Relaxed surfaces of Ni6Sn2Cd3 (C2/m)

Miller indices refer to the conventional cell with roughly a = 8.9 Å, b = 5.2 Å, c = 15.0 Å, beta = 95.7°. A slab's termination, or an adsorbate's site, needn't be the most stable one. Unless it was free, the lattice is the bulk crystal's, which may come from another functional.

A (001) slab (6 Cd, 12 Ni and 4 Sn atoms), relaxed in RPBE:
22
Lattice="5.2859 0 0 2.6429 4.6064 0 0 0 30.0735" pbc="T T F"
Cd 2.643 4.408 8.318
Cd 5.286 2.875 9.405
Cd 2.643 1.334 9.479
Ni 1.296 2.124 11.775
Ni 3.99 2.124 11.775
Sn 2.643 4.413 11.783
Ni 5.286 4.379 11.774
Ni 4.023 3.604 13.949
Ni 6.549 3.604 13.949
Sn 2.643 1.335 13.964
Ni 5.286 1.407 13.951
Ni 1.263 2.141 16.125
Ni 4.023 2.141 16.125
Ni 5.286 4.339 16.123
Sn 2.643 4.411 16.11
Sn 2.643 1.332 18.291
Ni 5.286 1.366 18.3
Ni 3.99 3.621 18.298
Ni 6.582 3.621 18.298
Cd 2.643 4.411 20.595
Cd 5.286 2.87 20.668
Cd 2.643 1.338 21.756

A (001) slab with H added as an adsorbate (18 Cd, 1 H, 36 Ni and 12 Sn atoms), relaxed in RPBE with the first 33 atoms held:
67
Lattice="7.9288 4.6064 0 -7.9288 4.6064 0 0 0 30.0735" pbc="T T F"
Cd -2.643 4.408 7.068
Cd 2.643 4.408 7.068
Cd 0 9.014 7.068
Cd 0 2.875 8.155
Cd -5.286 5.941 8.229
Cd 0 5.941 8.229
Cd 5.286 5.941 8.229
Cd -2.643 7.482 8.155
Cd 2.643 7.482 8.155
Ni -1.296 2.124 10.525
Ni 1.296 2.124 10.525
Ni -5.286 4.379 10.524
Sn -2.643 4.413 10.533
Ni 0 4.379 10.524
Sn 2.643 4.413 10.533
Ni 5.286 4.379 10.524
Ni -3.939 6.731 10.525
Ni -1.347 6.731 10.525
Ni 1.347 6.731 10.525
Ni 3.939 6.731 10.525
Sn 0 9.019 10.533
Ni 0 1.407 12.701
Ni -4.023 3.604 12.699
Ni -1.263 3.604 12.699
Ni 1.263 3.604 12.699
Ni 4.023 3.604 12.699
Sn -5.286 5.941 12.714
Sn 0 5.941 12.714
Sn 5.286 5.941 12.714
Ni -2.643 6.013 12.701
Ni 2.643 6.013 12.701
Ni -1.38 8.21 12.699
Ni 1.38 8.21 12.699
Ni -1.268 2.139 14.877
Ni 1.27 2.147 14.868
Ni -5.286 4.331 14.866
Ni 0.008 4.343 14.866
Ni 5.284 4.347 14.873
Sn -2.642 4.407 14.851
Sn 2.644 4.412 14.877
Ni 1.385 6.75 14.87
Ni 3.912 6.743 14.875
Ni -3.902 6.752 14.87
Ni -1.386 6.753 14.868
Sn -0.003 9.021 14.852
Ni 0.006 1.383 17.035
Ni -3.998 3.617 17.039
Ni -1.279 3.62 17.034
Sn -5.285 5.94 17.027
Ni -2.64 5.936 17.032
Sn 0.001 5.942 17.027
Ni -1.357 8.225 17.039
Ni 1.317 8.25 17.031
Ni 1.315 3.634 17.091
Ni 3.992 3.616 17.068
Sn 5.283 5.938 17.066
Ni 2.639 5.979 17.069
Cd -2.655 4.321 19.336
Cd -0.085 9.051 19.335
Cd 0.04 2.89 19.432
Cd 2.681 4.431 19.36
Cd -2.602 7.351 19.361
Cd 2.557 7.572 19.362
Cd -5.273 5.931 20.496
Cd 0.002 5.956 20.495
Cd -2.407 1.485 20.63
H 3.833 5.09 20.793

A (001) slab with H added as an adsorbate (18 Cd, 1 H, 36 Ni and 12 Sn atoms), relaxed in RPBE with the first 33 atoms held:
67
Lattice="7.9288 4.6064 0 -7.9288 4.6064 0 0 0 30.0735" pbc="T T F"
Cd -2.643 4.408 7.068
Cd 2.643 4.408 7.068
Cd 0 9.014 7.068
Cd 0 2.875 8.155
Cd -5.286 5.941 8.229
Cd 0 5.941 8.229
Cd 5.286 5.941 8.229
Cd -2.643 7.482 8.155
Cd 2.643 7.482 8.155
Ni -1.296 2.124 10.525
Ni 1.296 2.124 10.525
Ni -5.286 4.379 10.524
Sn -2.643 4.413 10.533
Ni 0 4.379 10.524
Sn 2.643 4.413 10.533
Ni 5.286 4.379 10.524
Ni -3.939 6.731 10.525
Ni -1.347 6.731 10.525
Ni 1.347 6.731 10.525
Ni 3.939 6.731 10.525
Sn 0 9.019 10.533
Ni 0 1.407 12.701
Ni -4.023 3.604 12.699
Ni -1.263 3.604 12.699
Ni 1.263 3.604 12.699
Ni 4.023 3.604 12.699
Sn -5.286 5.941 12.714
Sn 0 5.941 12.714
Sn 5.286 5.941 12.714
Ni -2.643 6.013 12.701
Ni 2.643 6.013 12.701
Ni -1.38 8.21 12.699
Ni 1.38 8.21 12.699
Ni -1.262 2.143 14.868
Ni 1.263 2.144 14.874
Ni -5.286 4.337 14.867
Ni 0.002 4.339 14.873
Ni 5.284 4.339 14.873
Sn -2.643 4.411 14.852
Sn 2.643 4.411 14.873
Ni -1.381 6.749 14.868
Ni 1.381 6.747 14.875
Ni 3.905 6.747 14.875
Ni -3.906 6.75 14.874
Sn 0 9.018 14.852
Ni -0.003 1.365 17.036
Ni -3.99 3.627 17.035
Ni -1.298 3.62 17.035
Sn -5.286 5.946 17.04
Sn 0.005 5.938 17.043
Sn 5.281 5.938 17.043
Ni -2.64 5.971 17.036
Ni -1.345 8.227 17.035
Ni 1.347 8.233 17.035
Ni 1.308 3.63 17.081
Ni 3.978 3.63 17.081
Ni 2.643 5.96 17.082
Cd -2.639 4.408 19.332
Cd -0.004 9.015 19.332
Cd -0.011 2.856 19.371
Cd 2.643 4.41 19.351
Cd -2.631 7.463 19.371
Cd 2.643 7.495 19.371
Cd -5.286 5.806 20.589
Cd -0.113 6.012 20.596
Cd 5.399 6.012 20.596
H 2.643 4.441 21.118
